Relaxed structures from a DFT study of these cases:
- bis(2,4-dimethylpentadienyl)ruthenium adsorbed on bare C54-TiSi2(001)
- the reaction Ru(dmpd)2 → C14H21Ru* + H* (by C-H scission; Ru(dmpd)2 = bis(2,4-dimethylpentadienyl)ruthenium) on bare C54-TiSi2(001)
- the reaction Ru(dmpd)2 → Ru(dmpd)* + dmpd* (with further changes of bonds; Ru(dmpd)2 = bis(2,4-dimethylpentadienyl)ruthenium) on bare C54-TiSi2(001)

They can include metastable forms and reference structures, such as a clean host or a free molecule. Learned potentials proposed many of the starting structures, and made any amorphous part.

A slab (C14H22RuSi64Ti32), relaxed in r2SCAN+rVV10 with the first 48 atoms held:
133
Lattice="12.5473 0 0 -1.763 12.492 0 0 0 30" pbc="T T F"
Si 4.962 0.254 6
Ti 2.242 0.781 6
Si 12.07 1.307 6
Si 9.447 1.816 6
Ti 6.727 2.342 6
Si 4.008 2.869 6
Si 1.384 3.377 6
Ti 11.212 3.904 6
Si 8.493 4.43 6
Si 5.869 4.939 6
Ti 3.15 5.465 6
Si 0.43 5.992 6
Si 10.354 6.5 6
Ti 7.634 7.027 6
Si 4.915 7.553 6
Si 2.292 8.062 6
Ti -0.428 8.588 6
Si 9.4 9.115 6
Si 6.776 9.623 6
Ti 4.057 10.15 6
Si 1.338 10.676 6
Si -1.286 11.184 6
Ti 8.542 11.711 6
Si 5.822 12.238 6
Ti 0 0 8.127
Si 9.828 0.527 8.127
Si 7.204 1.035 8.127
Ti 4.485 1.562 8.127
Si 1.765 2.088 8.127
Si 11.689 2.596 8.127
Ti 8.97 3.123 8.127
Si 6.25 3.65 8.127
Si 3.627 4.158 8.127
Ti 0.907 4.684 8.127
Si 10.735 5.211 8.127
Si 8.112 5.719 8.127
Ti 5.392 6.246 8.127
Si 2.673 6.773 8.127
Si 0.049 7.281 8.127
Ti 9.877 7.808 8.127
Si 7.158 8.334 8.127
Si 4.534 8.842 8.127
Ti 1.814 9.369 8.127
Si -0.905 9.896 8.127
Si 9.019 10.404 8.127
Ti 6.299 10.93 8.127
Si 3.58 11.457 8.127
Si 0.956 11.965 8.127
Si 9.862 4.219 10.217
Ti -0.883 6.263 10.233
Ti 8.08 9.357 10.222
Ti 6.287 0 10.26
Si 3.531 0.533 10.328
Si 0.947 1.014 10.31
Si 8.06 2.071 10.273
Si 5.423 2.564 10.271
Ti 2.698 3.13 10.265
Si -0.019 3.69 10.285
Ti 7.175 4.684 10.327
Si 4.474 5.192 10.26
Si 1.851 5.695 10.275
Si 8.933 6.817 10.284
Si 6.309 7.303 10.255
Ti 3.594 7.805 10.295
Si 0.867 8.364 10.27
Si 10.826 8.826 10.318
Si 5.345 9.928 10.273
Si 2.724 10.454 10.271
Si 9.862 11.405 10.309
Si 7.266 11.918 10.287
Ti 10.774 1.546 10.365
Ti 0.006 10.953 10.354
Si 10.294 3.142 12.268
Si 3.056 9.227 12.312
Ti 8.596 0.751 12.407
Si 5.794 1.329 12.375
Si 3.103 1.844 12.425
Ti 0.424 2.385 12.386
Si 7.736 3.224 12.397
Ti 4.982 3.87 12.384
Si 2.204 4.42 12.428
Si -0.385 5.054 12.43
Ti 9.386 5.519 12.387
Si 6.652 6.158 12.37
Si 4.108 6.342 12.376
Ti 1.428 7.052 12.37
Si 11.302 7.467 12.427
Si 8.531 8.116 12.408
Ti 5.784 8.61 12.388
Si 7.679 10.584 12.367
Si 5.026 11.183 12.387
Si 11.255 0.136 12.513
Si 0.461 9.592 12.504
Ti 2.225 11.704 12.548
Ti 10.393 10.126 12.587
Si -0.539 12.283 12.654
C 10.445 0.559 14.322
H 9.615 1.304 14.328
H 9.574 10.633 14.259
H -0.133 3.056 14.437
H 2.563 12.485 14.42
H 2.074 9.035 14.698
Ru 0.008 10.775 14.707
H 2.88 10.729 14.772
C 2.132 11.527 14.796
H 8.317 12.12 14.759
H 0.625 7.957 14.853
C 10.414 10.327 14.944
C 11.564 1.109 15.118
C 1.072 8.929 15.099
C 11.785 2.586 15.229
H 10.853 3.155 15.206
H 10.171 9.353 15.37
C 12.423 0.295 15.781
H 2.961 1.399 15.821
C 10.737 11.344 15.914
C 1.474 11.776 16.047
H -0.221 2.818 16.149
H 0.569 0.807 16.444
C 0.793 9.359 16.432
C 3.22 0.678 16.602
C 1.015 10.69 16.838
H -0.729 7.914 16.93
H 4.215 0.945 16.974
H 2.514 0.784 17.426
C 0.162 8.371 17.372
C 10.603 10.942 17.368
H 0.869 7.557 17.556
H 10.864 9.905 17.55
H 9.548 11.069 17.639
H 0.628 10.953 17.816
H -1.372 11.587 18.038
H -0.103 8.81 18.333

A slab (C14H22RuSi64Ti32), relaxed in r2SCAN+rVV10 with the first 48 atoms held:
133
Lattice="12.5473 0 0 -1.763 12.492 0 0 0 30" pbc="T T F"
Si 4.962 0.254 6
Ti 2.242 0.781 6
Si 12.07 1.307 6
Si 9.447 1.816 6
Ti 6.727 2.342 6
Si 4.008 2.869 6
Si 1.384 3.377 6
Ti 11.212 3.904 6
Si 8.493 4.43 6
Si 5.869 4.939 6
Ti 3.15 5.465 6
Si 0.43 5.992 6
Si 10.354 6.5 6
Ti 7.634 7.027 6
Si 4.915 7.553 6
Si 2.292 8.062 6
Ti -0.428 8.588 6
Si 9.4 9.115 6
Si 6.776 9.623 6
Ti 4.057 10.15 6
Si 1.338 10.676 6
Si -1.286 11.184 6
Ti 8.542 11.711 6
Si 5.822 12.238 6
Ti 0 0 8.127
Si 9.828 0.527 8.127
Si 7.204 1.035 8.127
Ti 4.485 1.562 8.127
Si 1.765 2.088 8.127
Si 11.689 2.596 8.127
Ti 8.97 3.123 8.127
Si 6.25 3.65 8.127
Si 3.627 4.158 8.127
Ti 0.907 4.684 8.127
Si 10.735 5.211 8.127
Si 8.112 5.719 8.127
Ti 5.392 6.246 8.127
Si 2.673 6.773 8.127
Si 0.049 7.281 8.127
Ti 9.877 7.808 8.127
Si 7.158 8.334 8.127
Si 4.534 8.842 8.127
Ti 1.814 9.369 8.127
Si -0.905 9.896 8.127
Si 9.019 10.404 8.127
Ti 6.299 10.93 8.127
Si 3.58 11.457 8.127
Si 0.956 11.965 8.127
Si 3.523 0.54 10.247
Si 8.07 2.051 10.223
Si 5.414 2.511 10.248
Si 4.62 5.14 10.184
Si 1.717 5.826 10.238
Si 2.742 10.408 10.241
Ti 0.007 10.939 10.234
Ti 4.517 12.47 10.224
Si 0.926 1.016 10.328
Ti 10.782 1.534 10.284
Ti 2.707 3.144 10.347
Si 9.93 4.137 10.308
Ti 7.177 4.683 10.312
Ti -0.881 6.262 10.307
Si 8.951 6.736 10.286
Si 6.335 7.288 10.292
Si 0.857 8.412 10.287
Si 10.794 8.844 10.257
Ti 8.073 9.365 10.31
Si 5.339 9.919 10.285
Si 9.845 11.445 10.264
Si 7.226 11.968 10.258
Si 0.025 3.655 10.38
Ti 3.61 7.797 10.361
Si 3.21 5.401 12.008
Si 3.246 1.71 12.348
Si 7.707 3.207 12.278
Ti 5.101 3.789 12.343
Si 11.05 7.664 12.346
Si 11.253 0.099 12.36
Ti 8.451 0.764 12.38
Si 5.789 1.206 12.394
Si 10.179 2.812 12.401
Si 6.399 6.133 12.426
Ti 1.305 7.147 12.434
Si 8.489 7.845 12.377
Ti 5.909 8.695 12.421
Si 3.019 9.325 12.388
Si 0.436 9.714 12.431
Ti 10.268 10.105 12.395
Si 7.581 10.837 12.374
Si 4.904 11.237 12.404
Ti 2.219 11.731 12.387
Si -0.437 12.133 12.437
Ti 0.282 2.224 12.539
Si -0.369 5.096 12.508
Ti 9.465 5.393 12.513
Si 3.918 7.345 13.168
H 1.467 2.84 13.973
H 8.491 4.683 14.086
H 1.636 5.175 14.135
C 0.734 5.789 14.154
Ru 11.213 3.798 14.263
H 1.111 6.861 14.353
H 9.541 6.092 14.462
C 0.574 2.745 14.686
C 9.428 4.991 14.674
H 0.462 1.643 14.804
H 8.94 2.256 14.823
H 10.425 1.192 14.937
C 10.004 2.191 15.065
C -0.099 5.361 15.338
H 11.22 7.155 15.284
C 1.163 3.335 15.934
H 7.003 5.722 15.929
H 3.046 2.32 16.026
C -0.787 6.533 16.003
C 8.964 4.87 16.079
C 10.452 2.927 16.221
C 0.764 4.569 16.262
H 8.231 6.847 16.473
H -0.035 7.183 16.476
C 7.9 5.805 16.554
C 2.19 2.543 16.675
H 11.967 1.47 16.765
C 9.516 3.892 16.81
H 11.061 6.213 16.776
H 1.792 1.575 16.997
C 11.29 2.184 17.233
H 1.146 5.054 17.163
H 2.557 3.078 17.552
H 7.618 5.608 17.588
H 10.618 1.612 17.884
H 11.876 2.853 17.862
H 9.245 3.767 17.858

A slab (C14H22RuSi64Ti32), relaxed in r2SCAN+rVV10 with the first 48 atoms held:
133
Lattice="12.5473 0 0 -1.763 12.492 0 0 0 30" pbc="T T F"
Si 4.962 0.254 6
Ti 2.242 0.781 6
Si 12.07 1.307 6
Si 9.447 1.816 6
Ti 6.727 2.342 6
Si 4.008 2.869 6
Si 1.384 3.377 6
Ti 11.212 3.904 6
Si 8.493 4.43 6
Si 5.869 4.939 6
Ti 3.15 5.465 6
Si 0.43 5.992 6
Si 10.354 6.5 6
Ti 7.634 7.027 6
Si 4.915 7.553 6
Si 2.292 8.062 6
Ti -0.428 8.588 6
Si 9.4 9.115 6
Si 6.776 9.623 6
Ti 4.057 10.15 6
Si 1.338 10.676 6
Si -1.286 11.184 6
Ti 8.542 11.711 6
Si 5.822 12.238 6
Ti 0 0 8.127
Si 9.828 0.527 8.127
Si 7.204 1.035 8.127
Ti 4.485 1.562 8.127
Si 1.765 2.088 8.127
Si 11.689 2.596 8.127
Ti 8.97 3.123 8.127
Si 6.25 3.65 8.127
Si 3.627 4.158 8.127
Ti 0.907 4.684 8.127
Si 10.735 5.211 8.127
Si 8.112 5.719 8.127
Ti 5.392 6.246 8.127
Si 2.673 6.773 8.127
Si 0.049 7.281 8.127
Ti 9.877 7.808 8.127
Si 7.158 8.334 8.127
Si 4.534 8.842 8.127
Ti 1.814 9.369 8.127
Si -0.905 9.896 8.127
Si 9.019 10.404 8.127
Ti 6.299 10.93 8.127
Si 3.58 11.457 8.127
Si 0.956 11.965 8.127
Ti 6.273 -0.001 10.249
Si 0.897 1.084 10.237
Ti 2.7 3.125 10.246
Ti 11.661 6.244 10.246
Si 0.918 8.284 10.237
Ti 8.089 9.37 10.249
Si 3.545 0.569 10.318
Ti 10.753 1.566 10.333
Si 8.058 2.055 10.261
Si 5.437 2.543 10.291
Si -0.041 3.701 10.284
Si 9.879 4.193 10.263
Si 4.483 5.177 10.263
Si 1.855 5.668 10.284
Si 8.925 6.826 10.29
Si 6.304 7.314 10.261
Ti 3.609 7.804 10.332
Si 10.817 8.8 10.318
Si 5.35 9.949 10.288
Si 2.721 10.444 10.272
Si 9.878 11.416 10.271
Si 7.249 11.912 10.288
Ti 7.181 4.684 10.35
Ti 0.026 10.931 10.351
Si 1.282 0 12.324
Si 0.53 9.367 12.324
Si 11.293 0.087 12.371
Ti 8.622 0.742 12.387
Ti 0.371 2.391 12.386
Si 10.232 3.074 12.397
Si 7.716 3.159 12.4
Ti 5.021 3.857 12.385
Ti 9.34 5.513 12.385
Si 6.644 6.207 12.399
Si 4.127 6.296 12.398
Ti 1.443 6.978 12.386
Ti 5.739 8.625 12.387
Si 3.068 9.281 12.371
Si 5.855 1.191 12.467
Si 3.107 1.976 12.475
Si 2.26 4.332 12.456
Si -0.446 5.038 12.456
Si 11.254 7.393 12.474
Si 8.506 8.178 12.467
Ti 10.388 10.118 12.464
Si 7.623 10.553 12.459
Si 4.979 11.306 12.459
Ti 2.209 11.742 12.464
H 11.087 9.39 14.409
H 1.506 12.464 14.41
H 2.168 10.721 14.537
H 10.422 11.132 14.542
C 10.929 10.291 15.021
C 1.664 11.561 15.02
H 12.503 0.266 15.293
H 1.851 9.091 15.28
H 10.855 7.82 16.044
C 0.668 0.311 16.108
H 1.213 1.251 16.145
H 3.498 1.536 16.055
H 0.595 8.105 16.132
C 1.141 9.045 16.097
Ru 0.024 10.923 16.253
C 10.598 9.929 16.373
C 1.997 11.918 16.372
H 5.129 1.045 16.46
H 9.228 8.312 16.461
C 4.074 0.859 16.689
C 10.284 8.494 16.685
C 1.413 9.652 17.352
C 10.671 10.859 17.439
C 1.928 10.983 17.433
C -1.363 12.19 17.362
H 3.9 1.108 17.737
H 10.463 8.24 17.73
H 10.527 10.451 18.436
H 2.074 11.387 18.432
H 1.55 1.103 18.502
H 0.269 8.241 18.491
C 0.725 0.406 18.649
C 1.095 8.937 18.637
H -0.14 0.994 18.974
H 1.961 8.349 18.956
H 0.838 9.627 19.443
H -0.778 12.205 19.449

A slab (C14H22RuSi64Ti32), relaxed in r2SCAN+rVV10 with the first 48 atoms held:
133
Lattice="12.5473 0 0 -1.763 12.492 0 0 0 30" pbc="T T F"
Si 4.962 0.254 6
Ti 2.242 0.781 6
Si 12.07 1.307 6
Si 9.447 1.816 6
Ti 6.727 2.342 6
Si 4.008 2.869 6
Si 1.384 3.377 6
Ti 11.212 3.904 6
Si 8.493 4.43 6
Si 5.869 4.939 6
Ti 3.15 5.465 6
Si 0.43 5.992 6
Si 10.354 6.5 6
Ti 7.634 7.027 6
Si 4.915 7.553 6
Si 2.292 8.062 6
Ti -0.428 8.588 6
Si 9.4 9.115 6
Si 6.776 9.623 6
Ti 4.057 10.15 6
Si 1.338 10.676 6
Si -1.286 11.184 6
Ti 8.542 11.711 6
Si 5.822 12.238 6
Ti 0 0 8.127
Si 9.828 0.527 8.127
Si 7.204 1.035 8.127
Ti 4.485 1.562 8.127
Si 1.765 2.088 8.127
Si 11.689 2.596 8.127
Ti 8.97 3.123 8.127
Si 6.25 3.65 8.127
Si 3.627 4.158 8.127
Ti 0.907 4.684 8.127
Si 10.735 5.211 8.127
Si 8.112 5.719 8.127
Ti 5.392 6.246 8.127
Si 2.673 6.773 8.127
Si 0.049 7.281 8.127
Ti 9.877 7.808 8.127
Si 7.158 8.334 8.127
Si 4.534 8.842 8.127
Ti 1.814 9.369 8.127
Si -0.905 9.896 8.127
Si 9.019 10.404 8.127
Ti 6.299 10.93 8.127
Si 3.58 11.457 8.127
Si 0.956 11.965 8.127
Ti 2.696 3.122 10.243
Ti -0.881 6.246 10.241
Si 6.293 7.322 10.249
Ti 4.507 12.49 10.24
Si 3.534 0.575 10.286
Si 0.908 1.062 10.257
Ti 10.762 1.559 10.341
Si 8.069 2.04 10.254
Si 5.427 2.553 10.311
Si -0.041 3.705 10.283
Si 9.861 4.214 10.258
Ti 7.179 4.688 10.344
Si 4.488 5.163 10.277
Si 1.863 5.666 10.282
Si 8.937 6.82 10.308
Ti 3.605 7.804 10.346
Si 0.906 8.3 10.257
Si 10.827 8.79 10.289
Ti 8.09 9.372 10.252
Si 5.352 9.951 10.287
Si 2.725 10.437 10.258
Ti 0.027 10.929 10.345
Si 9.875 11.418 10.258
Si 7.241 11.919 10.307
Si 10.239 3.092 12.345
Si 7.692 3.16 12.337
Si 11.281 0.026 12.381
Ti 8.583 0.748 12.432
Si 3.09 1.91 12.444
Ti 0.343 2.375 12.373
Si 2.197 4.31 12.438
Ti 9.389 5.522 12.435
Si 6.701 6.247 12.359
Si 4.173 6.306 12.395
Ti 1.48 6.992 12.38
Si 11.289 7.445 12.449
Ti 5.762 8.643 12.387
Si 3.07 9.323 12.39
Si 0.56 9.407 12.391
Ti 10.417 10.095 12.39
Si 4.93 11.287 12.446
Ti 2.169 11.747 12.384
Si -0.513 12.448 12.397
Si 5.823 1.149 12.454
Ti 4.977 3.838 12.454
Si -0.39 5.071 12.451
Si 8.503 8.207 12.486
Si 7.665 10.561 12.474
H 7.259 4.595 14.546
H 5.458 3.009 14.583
H 7.932 0.882 14.724
H 4.319 4.429 14.725
H 9.566 4.586 14.674
H 9.502 1.786 14.795
H 9.579 6.362 15.013
C 8.847 1.08 15.313
C 4.926 3.687 15.275
H 9.395 0.138 15.421
C 9.534 5.359 15.462
C 7.126 4.817 15.604
H 4.215 3.071 15.825
H 10.444 5.244 16.05
C 5.896 4.395 16.179
C 8.283 5.244 16.293
H 6.571 0.664 16.584
C 8.493 1.606 16.68
H 10.24 2.815 16.784
C 7.232 1.24 17.23
Ru 7.495 3.463 17.335
C 9.415 2.437 17.385
C 5.632 4.602 17.56
C 8.321 5.431 17.712
H 4.637 1.369 17.753
H 4.752 4.101 17.953
H 5.826 5.56 18.019
H 9.319 5.513 18.133
H 7.596 6.056 18.211
C 6.666 1.75 18.428
H 9.701 2.219 18.403
C 5.209 1.467 18.677
H 5.118 0.527 19.229
H 4.76 2.246 19.292
C 7.4 2.595 19.317
H 8.384 2.32 19.664
H 6.801 3.091 20.074

A slab (C14H22RuSi64Ti32), relaxed in r2SCAN+rVV10 with the first 48 atoms held:
133
Lattice="12.5473 0 0 -1.763 12.492 0 0 0 30" pbc="T T F"
Si 4.962 0.254 6
Ti 2.242 0.781 6
Si 12.07 1.307 6
Si 9.447 1.816 6
Ti 6.727 2.342 6
Si 4.008 2.869 6
Si 1.384 3.377 6
Ti 11.212 3.904 6
Si 8.493 4.43 6
Si 5.869 4.939 6
Ti 3.15 5.465 6
Si 0.43 5.992 6
Si 10.354 6.5 6
Ti 7.634 7.027 6
Si 4.915 7.553 6
Si 2.292 8.062 6
Ti -0.428 8.588 6
Si 9.4 9.115 6
Si 6.776 9.623 6
Ti 4.057 10.15 6
Si 1.338 10.676 6
Si -1.286 11.184 6
Ti 8.542 11.711 6
Si 5.822 12.238 6
Ti 0 0 8.127
Si 9.828 0.527 8.127
Si 7.204 1.035 8.127
Ti 4.485 1.562 8.127
Si 1.765 2.088 8.127
Si 11.689 2.596 8.127
Ti 8.97 3.123 8.127
Si 6.25 3.65 8.127
Si 3.627 4.158 8.127
Ti 0.907 4.684 8.127
Si 10.735 5.211 8.127
Si 8.112 5.719 8.127
Ti 5.392 6.246 8.127
Si 2.673 6.773 8.127
Si 0.049 7.281 8.127
Ti 9.877 7.808 8.127
Si 7.158 8.334 8.127
Si 4.534 8.842 8.127
Ti 1.814 9.369 8.127
Si -0.905 9.896 8.127
Si 9.019 10.404 8.127
Ti 6.299 10.93 8.127
Si 3.58 11.457 8.127
Si 0.956 11.965 8.127
Si 8.09 2.027 10.213
Si -0.03 3.655 10.248
Ti 8.094 9.386 10.221
Si 2.732 10.44 10.221
Ti 4.519 12.473 10.248
Si 3.548 0.548 10.279
Si 0.941 1.03 10.254
Ti 10.773 1.552 10.294
Si 5.408 2.574 10.348
Ti 2.678 3.107 10.254
Si 9.897 4.15 10.266
Si 4.509 5.191 10.334
Si 1.827 5.715 10.278
Ti 11.657 6.253 10.292
Si 8.925 6.824 10.288
Si 6.308 7.28 10.346
Ti 3.597 7.808 10.344
Si 0.885 8.339 10.282
Si 10.808 8.85 10.256
Si 5.371 9.89 10.318
Ti 0.019 10.94 10.283
Si 9.848 11.446 10.256
Si 7.246 11.916 10.292
Ti 7.197 4.699 10.368
Si 7.606 3.091 12.258
Si 2.19 4.466 12.336
Si 2.988 9.303 12.283
Si 11.278 0.142 12.363
Ti 8.552 0.741 12.397
Si 3.269 1.806 12.398
Ti 0.459 2.342 12.362
Si 10.247 2.951 12.376
Si -0.38 4.815 12.359
Ti 9.463 5.5 12.439
Si 3.97 6.331 12.424
Si 11.093 7.649 12.36
Si 8.497 8.189 12.376
Si 0.448 9.554 12.377
Ti 10.329 10.151 12.4
Si 7.565 10.596 12.433
Si 4.96 11.196 12.429
Ti 2.231 11.72 12.393
Si -0.475 12.341 12.377
Si 5.828 1.158 12.47
Ti 1.313 7.012 12.5
Ti 4.977 3.927 12.582
Si 7.021 6.152 12.643
Ti 5.782 8.514 12.559
H 6.048 3.431 14.201
C 8.331 5.54 14.3
Ru 5.379 6.307 14.293
H 3.974 8.76 14.331
H 8.357 4.445 14.367
H 9.407 5.9 14.416
C 5.482 4.199 14.821
C 1.642 7.274 14.817
C 4.867 8.373 14.842
H 4.47 3.758 14.931
H 0.557 7.137 14.856
H 1.97 8.303 14.9
H 5.58 9.181 15.048
H 8.003 8.233 15.242
H 2.31 4.139 15.251
H 0.724 4.916 15.38
C 7.467 6.122 15.37
C 2.401 6.281 15.432
C 1.756 4.958 15.726
C 3.733 6.396 15.92
C 8.094 7.388 15.928
C 4.651 7.494 15.97
C 6.202 4.139 16.139
H 9.172 7.234 16.092
C 7.102 5.097 16.395
H 6.144 2.037 16.545
H 3.962 5.642 16.677
H 1.781 4.772 16.804
H 7.666 7.673 16.883
C 5.912 2.984 17.044
H 4.847 2.942 17.297
H 7.655 5.093 17.338
C 5.236 7.803 17.319
H 6.001 8.573 17.271
H 5.636 6.911 17.805
H 6.487 3.036 17.968
H 4.428 8.185 17.953

A slab (C14H22RuSi64Ti32), relaxed in r2SCAN+rVV10 with the first 48 atoms held:
133
Lattice="12.5473 0 0 -1.763 12.492 0 0 0 30" pbc="T T F"
Si 4.962 0.254 6
Ti 2.242 0.781 6
Si 12.07 1.307 6
Si 9.447 1.816 6
Ti 6.727 2.342 6
Si 4.008 2.869 6
Si 1.384 3.377 6
Ti 11.212 3.904 6
Si 8.493 4.43 6
Si 5.869 4.939 6
Ti 3.15 5.465 6
Si 0.43 5.992 6
Si 10.354 6.5 6
Ti 7.634 7.027 6
Si 4.915 7.553 6
Si 2.292 8.062 6
Ti -0.428 8.588 6
Si 9.4 9.115 6
Si 6.776 9.623 6
Ti 4.057 10.15 6
Si 1.338 10.676 6
Si -1.286 11.184 6
Ti 8.542 11.711 6
Si 5.822 12.238 6
Ti 0 0 8.127
Si 9.828 0.527 8.127
Si 7.204 1.035 8.127
Ti 4.485 1.562 8.127
Si 1.765 2.088 8.127
Si 11.689 2.596 8.127
Ti 8.97 3.123 8.127
Si 6.25 3.65 8.127
Si 3.627 4.158 8.127
Ti 0.907 4.684 8.127
Si 10.735 5.211 8.127
Si 8.112 5.719 8.127
Ti 5.392 6.246 8.127
Si 2.673 6.773 8.127
Si 0.049 7.281 8.127
Ti 9.877 7.808 8.127
Si 7.158 8.334 8.127
Si 4.534 8.842 8.127
Ti 1.814 9.369 8.127
Si -0.905 9.896 8.127
Si 9.019 10.404 8.127
Ti 6.299 10.93 8.127
Si 3.58 11.457 8.127
Si 0.956 11.965 8.127
Ti 6.27 0 10.241
Ti 2.693 3.128 10.242
Ti -0.88 6.252 10.242
Ti 8.091 9.37 10.244
Si 3.534 0.583 10.288
Si 0.898 1.066 10.256
Si 8.06 2.057 10.296
Si 5.438 2.545 10.279
Si -0.047 3.714 10.28
Si 9.884 4.204 10.26
Si 4.486 5.178 10.256
Si 1.853 5.669 10.282
Si 8.936 6.821 10.283
Si 6.296 7.3 10.26
Ti 3.602 7.811 10.348
Si 0.907 8.31 10.259
Si 10.826 8.794 10.292
Si 5.351 9.948 10.292
Si 2.718 10.449 10.26
Ti 0.024 10.934 10.332
Si 9.876 11.414 10.253
Si 7.249 11.906 10.299
Ti 10.749 1.567 10.357
Ti 7.189 4.658 10.404
Si 11.324 0.03 12.367
Ti 8.627 0.719 12.42
Si 5.879 1.209 12.449
Ti 0.32 2.381 12.363
Si 10.099 3.085 12.371
Ti 4.921 3.829 12.359
Si 2.187 4.311 12.448
Si -0.406 5.049 12.448
Ti 9.412 5.565 12.378
Si 6.669 6.218 12.379
Si 4.15 6.287 12.399
Ti 1.484 7.002 12.375
Ti 5.737 8.619 12.384
Si 3.065 9.343 12.39
Si 0.551 9.424 12.393
Ti 10.42 10.1 12.392
Si 4.952 11.298 12.44
Ti 2.189 11.779 12.388
Si -0.477 12.461 12.389
Si 3.026 1.942 12.475
Si 11.321 7.43 12.475
Si 8.498 8.198 12.478
Si 7.653 10.524 12.481
Si 7.567 3.083 12.658
H 9.195 1.594 14.401
C 7.536 3.522 14.66
H 7.397 4.599 14.793
H 8.608 3.295 14.864
H 4.622 3.536 14.888
C 9.007 0.903 15.236
H 9.823 0.215 15.425
H 5.467 10.952 15.442
C 6.56 2.785 15.47
C 7.712 0.508 15.673
C 6.595 1.39 15.73
C 5.281 3.509 15.776
H 9.665 5.525 16.025
H 5.463 4.543 16.073
H 5.709 0.98 16.207
C 5.769 11.627 16.251
H 4.698 3.005 16.547
H 10.906 3.596 16.474
Ru 8.34 2.355 16.737
H 6.703 11.247 16.665
H 8.178 5.936 16.906
C 9.188 5.538 17.008
H 4.996 11.601 17.02
C 10.242 3.253 17.264
C 9.215 4.17 17.634
H 9.766 6.233 17.625
H 10.732 2.622 17.99
C 8.083 3.772 18.407
H 7.296 4.515 18.507
C 8.657 1.363 18.589
H 8.231 0.37 18.708
C 7.742 2.445 18.807
H 9.683 1.427 18.927
H 6.006 1.208 19.029
H 5.643 2.943 18.992
C 6.358 2.194 19.335
H 6.367 2.209 20.429

A slab (C14H22RuSi64Ti32), relaxed in r2SCAN+rVV10 with the first 48 atoms held:
133
Lattice="12.5473 0 0 -1.763 12.492 0 0 0 30" pbc="T T F"
Si 4.962 0.254 6
Ti 2.242 0.781 6
Si 12.07 1.307 6
Si 9.447 1.816 6
Ti 6.727 2.342 6
Si 4.008 2.869 6
Si 1.384 3.377 6
Ti 11.212 3.904 6
Si 8.493 4.43 6
Si 5.869 4.939 6
Ti 3.15 5.465 6
Si 0.43 5.992 6
Si 10.354 6.5 6
Ti 7.634 7.027 6
Si 4.915 7.553 6
Si 2.292 8.062 6
Ti -0.428 8.588 6
Si 9.4 9.115 6
Si 6.776 9.623 6
Ti 4.057 10.15 6
Si 1.338 10.676 6
Si -1.286 11.184 6
Ti 8.542 11.711 6
Si 5.822 12.238 6
Ti 0 0 8.127
Si 9.828 0.527 8.127
Si 7.204 1.035 8.127
Ti 4.485 1.562 8.127
Si 1.765 2.088 8.127
Si 11.689 2.596 8.127
Ti 8.97 3.123 8.127
Si 6.25 3.65 8.127
Si 3.627 4.158 8.127
Ti 0.907 4.684 8.127
Si 10.735 5.211 8.127
Si 8.112 5.719 8.127
Ti 5.392 6.246 8.127
Si 2.673 6.773 8.127
Si 0.049 7.281 8.127
Ti 9.877 7.808 8.127
Si 7.158 8.334 8.127
Si 4.534 8.842 8.127
Ti 1.814 9.369 8.127
Si -0.905 9.896 8.127
Si 9.019 10.404 8.127
Ti 6.299 10.93 8.127
Si 3.58 11.457 8.127
Si 0.956 11.965 8.127
Si 8.056 2.096 10.247
Si 5.396 2.588 10.248
Si 9.884 4.179 10.232
Si 1.828 5.756 10.24
Ti 11.657 6.263 10.224
Si 6.32 7.296 10.249
Si 5.353 9.891 10.243
Si 7.235 11.943 10.237
Si 3.556 0.508 10.283
Si 0.952 1.037 10.325
Ti 2.702 3.145 10.298
Ti 7.166 4.689 10.33
Si 4.451 5.235 10.267
Si 8.939 6.785 10.264
Ti 3.599 7.805 10.264
Si 0.864 8.365 10.275
Si 10.821 8.831 10.297
Ti 8.079 9.361 10.278
Si 2.74 10.397 10.313
Ti 0.016 10.937 10.308
Si 9.877 11.428 10.314
Ti 4.531 12.487 10.303
Ti 10.763 1.542 10.369
Si -0.021 3.687 10.351
Ti 8.486 0.749 12.32
Si 3.19 1.727 12.334
Si 10.33 3.079 12.304
Ti 4.976 3.919 12.338
Si 7.652 10.786 12.334
Si 5.767 1.44 12.357
Si 7.75 3.229 12.388
Si 2.199 4.518 12.394
Si -0.41 5.128 12.445
Ti 9.401 5.474 12.374
Si 6.622 6.149 12.374
Si 4.083 6.458 12.417
Ti 1.375 7.051 12.399
Si 11.262 7.516 12.375
Si 8.616 7.982 12.368
Ti 5.843 8.607 12.376
Si 3.096 9.089 12.377
Si 4.999 11.044 12.352
Si 0.491 9.604 12.478
Ti 10.368 10.121 12.549
Si -0.548 12.254 12.501
Si 11.21 0.141 12.566
Ti 0.567 2.423 12.585
Ti 2.226 11.684 12.553
H 1.767 3.59 13.613
H 9.609 10.579 14.332
H 1.095 8.227 14.388
H 2.878 10.851 14.404
H 4.084 0.115 14.479
C 10.914 0.543 14.501
Ru 0.015 10.864 14.519
H 10.263 1.426 14.561
C 2.075 11.55 14.722
H 12.053 2.97 14.825
C 0.219 2.143 14.876
C 10.508 10.157 14.865
H 8.662 12.189 14.983
C 12.229 0.854 15.068
H 10.343 9.105 15.099
C 0.642 8.894 15.167
H 1.126 2.378 15.424
H -0.272 8.358 15.455
C -1.305 12.357 15.747
H 2.666 7.08 16.017
C 10.99 10.953 15.962
C 1.616 11.352 16.064
C 1.618 8.918 16.288
H 3.105 0.991 16.386
H 1.11 0.313 16.484
C 2.122 7.61 16.808
C 2.001 10.111 16.753
C 3.359 0.089 16.944
H 1.295 6.957 17.104
H -1.144 9.314 17.309
C -1.431 10.366 17.338
H 4.365 0.229 17.356
H 2.638 10.199 17.633
H 2.794 7.736 17.658
H 0.917 12.487 17.794
H 10.153 10.436 17.856
H -0.695 10.905 17.933
